Relaxed structures from a DFT study of NH3 adsorbed on α-quartz SiO2(0001) with 9.7 F per nm²

They can include metastable forms and reference structures, such as a clean host or a free molecule. Learned potentials proposed many of the starting structures, and made any amorphous part.

A slab (F14H17NO70Si35), relaxed in r2SCAN+rVV10 with the first 56 atoms held:
137
Lattice="12.8783 0 0 -6.4392 11.153 0 0 0 27" pbc="T T F"
O 4.898 0.035 5
H 0.004 0.703 5.009
O 0.299 1.628 5
H 8.283 2.296 5.009
O 8.578 3.221 5
H 3.683 3.89 5.009
O 3.978 4.815 5
H -0.916 5.483 5.009
O -0.621 6.408 5
H 7.363 7.076 5.009
O 7.658 8.001 5
H 2.764 8.669 5.009
O 3.058 9.595 5
H -1.836 10.263 5.009
H 6.634 0.006 5.192
H 2.035 1.599 5.192
H 10.314 3.192 5.192
H 5.714 4.786 5.192
H 1.115 6.379 5.192
H -3.485 7.972 5.192
H 4.794 9.565 5.192
O 7.541 0.274 5.441
O 2.942 1.867 5.441
O -1.658 3.46 5.441
O 6.621 5.053 5.441
O 2.022 6.647 5.441
O -2.578 8.24 5.441
O 5.701 9.833 5.441
Si 4.106 0.968 6.098
Si -0.493 2.562 6.098
Si 7.786 4.155 6.098
Si 3.187 5.748 6.098
Si -1.413 7.341 6.098
Si 6.866 8.935 6.098
Si 2.267 10.528 6.098
O 9.677 0.513 6.697
O 5.077 2.107 6.697
O 0.478 3.7 6.697
O 8.757 5.293 6.697
O 4.157 6.887 6.697
O -0.442 8.48 6.697
O -5.042 10.073 6.697
O -0.869 1.538 7.291
O 7.41 3.131 7.291
O 2.81 4.724 7.291
O -1.789 6.317 7.291
O 6.49 7.911 7.291
O 1.891 9.504 7.291
O -2.709 11.097 7.291
Si 10.744 0.739 7.89
Si 6.144 2.333 7.89
Si 1.545 3.926 7.89
Si -3.054 5.519 7.89
Si 5.224 7.113 7.89
Si 0.625 8.706 7.89
Si -3.974 10.299 7.89
O 6.64 0.922 8.485
O 2.033 2.514 8.497
O 10.311 4.101 8.478
O 5.719 5.702 8.495
O 1.121 7.293 8.488
O -3.479 8.887 8.493
O 4.801 10.48 8.487
O 10.037 1.573 9.078
O 5.45 3.17 9.09
O 0.848 4.764 9.085
O 9.138 6.354 9.094
O 4.524 7.947 9.084
O -0.062 9.547 9.092
O -4.673 11.13 9.088
Si 1.7 1.472 9.688
Si 9.98 3.066 9.676
Si 5.401 4.665 9.693
Si 0.799 6.258 9.685
Si -3.794 7.849 9.69
Si 4.467 9.445 9.685
Si -0.092 11.044 9.698
O 4.879 0.158 10.322
O 0.232 1.72 10.302
O 8.513 3.333 10.287
O 3.938 4.924 10.322
O -0.664 6.528 10.307
O 7.62 8.097 10.316
O 3.007 9.699 10.304
O -1.809 3.281 10.847
O 5.575 9.625 10.848
O 7.446 0.108 10.857
O 2.795 1.659 10.867
O 6.491 4.863 10.872
O 1.888 6.445 10.867
O -2.707 8.055 10.87
Si 4.116 0.976 11.484
Si -0.529 2.537 11.477
Si 7.795 4.14 11.486
Si 3.188 5.738 11.499
Si -1.393 7.354 11.489
Si 6.866 8.92 11.482
Si 2.337 10.584 11.496
O 9.792 0.527 12.05
O 5.059 2.125 12.112
O 0.466 3.681 12.059
O 8.788 5.255 12.103
O 4.157 6.863 12.132
O -0.42 8.488 12.094
O -5.036 10.055 12.1
O 11.965 1.567 12.691
O 7.406 3.132 12.683
O 2.787 4.722 12.692
O -1.782 6.348 12.691
O 6.486 7.924 12.695
O 1.897 9.577 12.69
O -2.711 11.119 12.69
Si 6.201 2.244 13.243
Si 1.567 3.832 13.214
Si -2.972 5.435 13.243
Si 0.715 8.657 13.227
Si -3.903 10.207 13.223
Si 5.298 7.011 13.254
Si 10.793 0.67 13.401
F 6.726 0.816 13.633
F 5.883 5.599 13.633
F 1.293 7.244 13.621
F 4.677 10.257 13.566
F 2.107 2.417 13.656
F 10.506 4.046 13.683
F -3.337 8.809 13.666
F 9.665 1.313 14.339
F 5.596 2.876 14.541
F 0.915 4.447 14.502
F 9.264 6.065 14.524
F 0.073 9.247 14.528
F -4.555 10.837 14.515
F 4.703 7.609 14.572
H 0.02 0.557 14.91
N 11.942 0.864 15.07
H -0.907 1.837 15.359
H 11.564 0.325 15.842

A slab (F14H17NO70Si35), relaxed in r2SCAN+rVV10 with the first 56 atoms held:
137
Lattice="12.8783 0 0 -6.4392 11.153 0 0 0 27" pbc="T T F"
O 4.898 0.035 5
H 0.004 0.703 5.009
O 0.299 1.628 5
H 8.283 2.296 5.009
O 8.578 3.221 5
H 3.683 3.89 5.009
O 3.978 4.815 5
H -0.916 5.483 5.009
O -0.621 6.408 5
H 7.363 7.076 5.009
O 7.658 8.001 5
H 2.764 8.669 5.009
O 3.058 9.595 5
H -1.836 10.263 5.009
H 6.634 0.006 5.192
H 2.035 1.599 5.192
H 10.314 3.192 5.192
H 5.714 4.786 5.192
H 1.115 6.379 5.192
H -3.485 7.972 5.192
H 4.794 9.565 5.192
O 7.541 0.274 5.441
O 2.942 1.867 5.441
O -1.658 3.46 5.441
O 6.621 5.053 5.441
O 2.022 6.647 5.441
O -2.578 8.24 5.441
O 5.701 9.833 5.441
Si 4.106 0.968 6.098
Si -0.493 2.562 6.098
Si 7.786 4.155 6.098
Si 3.187 5.748 6.098
Si -1.413 7.341 6.098
Si 6.866 8.935 6.098
Si 2.267 10.528 6.098
O 9.677 0.513 6.697
O 5.077 2.107 6.697
O 0.478 3.7 6.697
O 8.757 5.293 6.697
O 4.157 6.887 6.697
O -0.442 8.48 6.697
O -5.042 10.073 6.697
O -0.869 1.538 7.291
O 7.41 3.131 7.291
O 2.81 4.724 7.291
O -1.789 6.317 7.291
O 6.49 7.911 7.291
O 1.891 9.504 7.291
O -2.709 11.097 7.291
Si 10.744 0.739 7.89
Si 6.144 2.333 7.89
Si 1.545 3.926 7.89
Si -3.054 5.519 7.89
Si 5.224 7.113 7.89
Si 0.625 8.706 7.89
Si -3.974 10.299 7.89
O 6.632 0.921 8.497
O 2.031 2.508 8.477
O 10.319 4.108 8.495
O 5.721 5.7 8.488
O 1.12 7.294 8.493
O -3.478 8.887 8.487
O 4.801 10.481 8.485
O 10.05 1.576 9.09
O 5.447 3.171 9.085
O 0.859 4.761 9.094
O 9.124 6.353 9.084
O 4.537 7.954 9.092
O -0.074 9.537 9.088
O -4.681 11.133 9.078
Si 1.702 1.473 9.676
Si 10.001 3.071 9.693
Si 5.399 4.665 9.686
Si 0.805 6.256 9.69
Si -3.811 7.851 9.685
Si 4.508 9.451 9.698
Si -0.14 11.032 9.688
O 4.831 0.128 10.302
O 0.234 1.74 10.287
O 8.538 3.33 10.322
O 3.936 4.935 10.307
O -0.658 6.503 10.317
O 7.606 8.104 10.304
O 3.04 9.718 10.323
O 2.791 1.689 10.846
O -2.703 8.032 10.848
O 7.394 0.067 10.866
O -1.787 3.269 10.872
O 6.489 4.852 10.866
O 1.893 6.462 10.87
O 5.607 9.668 10.857
Si 4.071 0.945 11.476
Si -0.484 2.547 11.487
Si 7.788 4.145 11.498
Si 3.207 5.762 11.489
Si -1.413 7.328 11.482
Si 6.937 8.991 11.495
Si 2.276 10.537 11.484
O -4.925 10.087 12.049
O 9.659 0.533 12.112
O 5.066 2.089 12.058
O 0.51 3.662 12.103
O 8.757 5.27 12.131
O 4.18 6.896 12.095
O -0.436 8.463 12.099
O -0.872 1.538 12.684
O 7.387 3.129 12.692
O 2.818 4.756 12.692
O -1.793 6.332 12.696
O 6.497 7.984 12.69
O 1.888 9.527 12.691
O -2.754 11.13 12.69
Si 10.801 0.651 13.243
Si 6.166 2.24 13.213
Si 1.627 3.843 13.244
Si 5.315 7.064 13.227
Si 0.696 8.614 13.224
Si -2.981 5.418 13.254
Si -3.927 10.235 13.401
F 10.483 4.007 13.634
F 5.893 5.65 13.62
F -3.601 8.669 13.572
F 4.886 10.375 13.633
F 6.707 0.824 13.656
F 2.227 2.454 13.685
F 1.262 7.217 13.666
F -5.058 10.877 14.336
F 10.196 1.283 14.541
F 5.514 2.855 14.501
F 0.984 4.474 14.524
F 4.674 7.654 14.528
F 0.044 9.245 14.516
F 9.301 6.016 14.572
H -1.824 10.13 14.917
N -2.781 10.439 15.071
H 3.686 0.261 15.354
H -3.161 9.906 15.847

A slab (F14H17NO70Si35), relaxed in r2SCAN+rVV10 with the first 56 atoms held:
137
Lattice="12.8783 0 0 -6.4392 11.153 0 0 0 27" pbc="T T F"
O 4.898 0.035 5
H 0.004 0.703 5.009
O 0.299 1.628 5
H 8.283 2.296 5.009
O 8.578 3.221 5
H 3.683 3.89 5.009
O 3.978 4.815 5
H -0.916 5.483 5.009
O -0.621 6.408 5
H 7.363 7.076 5.009
O 7.658 8.001 5
H 2.764 8.669 5.009
O 3.058 9.595 5
H -1.836 10.263 5.009
H 6.634 0.006 5.192
H 2.035 1.599 5.192
H 10.314 3.192 5.192
H 5.714 4.786 5.192
H 1.115 6.379 5.192
H -3.485 7.972 5.192
H 4.794 9.565 5.192
O 7.541 0.274 5.441
O 2.942 1.867 5.441
O -1.658 3.46 5.441
O 6.621 5.053 5.441
O 2.022 6.647 5.441
O -2.578 8.24 5.441
O 5.701 9.833 5.441
Si 4.106 0.968 6.098
Si -0.493 2.562 6.098
Si 7.786 4.155 6.098
Si 3.187 5.748 6.098
Si -1.413 7.341 6.098
Si 6.866 8.935 6.098
Si 2.267 10.528 6.098
O 9.677 0.513 6.697
O 5.077 2.107 6.697
O 0.478 3.7 6.697
O 8.757 5.293 6.697
O 4.157 6.887 6.697
O -0.442 8.48 6.697
O -5.042 10.073 6.697
O -0.869 1.538 7.291
O 7.41 3.131 7.291
O 2.81 4.724 7.291
O -1.789 6.317 7.291
O 6.49 7.911 7.291
O 1.891 9.504 7.291
O -2.709 11.097 7.291
Si 10.744 0.739 7.89
Si 6.144 2.333 7.89
Si 1.545 3.926 7.89
Si -3.054 5.519 7.89
Si 5.224 7.113 7.89
Si 0.625 8.706 7.89
Si -3.974 10.299 7.89
O 6.631 0.921 8.498
O 2.032 2.509 8.48
O 10.319 4.108 8.495
O 5.721 5.7 8.488
O 1.12 7.295 8.494
O -3.478 8.887 8.487
O 4.801 10.481 8.485
O 10.05 1.576 9.091
O 5.447 3.171 9.085
O 0.858 4.761 9.093
O 9.124 6.353 9.084
O 4.537 7.954 9.092
O -0.074 9.538 9.088
O -4.681 11.134 9.078
Si 1.702 1.473 9.677
Si 10 3.071 9.693
Si 5.398 4.665 9.686
Si 0.805 6.256 9.69
Si -3.811 7.851 9.685
Si 4.507 9.451 9.697
Si -0.14 11.032 9.689
O 4.831 0.126 10.305
O 0.234 1.74 10.288
O 8.537 3.33 10.322
O 3.935 4.936 10.307
O -0.659 6.503 10.317
O 7.606 8.105 10.304
O 3.039 9.718 10.321
O 2.791 1.686 10.849
O -2.703 8.032 10.847
O 7.394 0.066 10.867
O -1.788 3.269 10.873
O 6.487 4.851 10.867
O 1.892 6.461 10.871
O 5.606 9.667 10.856
Si 4.07 0.941 11.48
Si -0.485 2.546 11.487
Si 7.787 4.144 11.499
Si 3.206 5.76 11.489
Si -1.414 7.327 11.483
Si 6.936 8.99 11.495
Si 2.276 10.536 11.484
O -4.928 10.088 12.049
O 9.658 0.531 12.113
O 5.064 2.086 12.063
O 0.508 3.662 12.104
O 8.756 5.269 12.132
O 4.178 6.895 12.096
O -0.437 8.461 12.101
O -0.873 1.537 12.684
O 7.385 3.128 12.692
O 2.817 4.753 12.691
O -1.794 6.331 12.696
O 6.496 7.983 12.689
O 1.89 9.524 12.689
O -2.754 11.124 12.693
Si 10.801 0.65 13.244
Si 6.167 2.239 13.216
Si 1.627 3.841 13.244
Si 5.314 7.064 13.227
Si 0.698 8.612 13.224
Si -2.982 5.417 13.255
Si -3.927 10.226 13.401
F 10.482 4.005 13.632
F 5.892 5.65 13.621
F -3.609 8.657 13.56
F 4.886 10.374 13.633
F 6.708 0.823 13.659
F 2.226 2.451 13.683
F 1.263 7.214 13.666
F -5.053 10.87 14.34
F 10.196 1.281 14.542
F 5.516 2.854 14.505
F 0.986 4.471 14.526
F 4.673 7.654 14.529
F 0.048 9.243 14.517
F 9.303 6.013 14.574
H -1.824 10.097 14.908
N -2.779 10.407 15.069
H 3.694 0.225 15.365
H -3.16 9.865 15.838
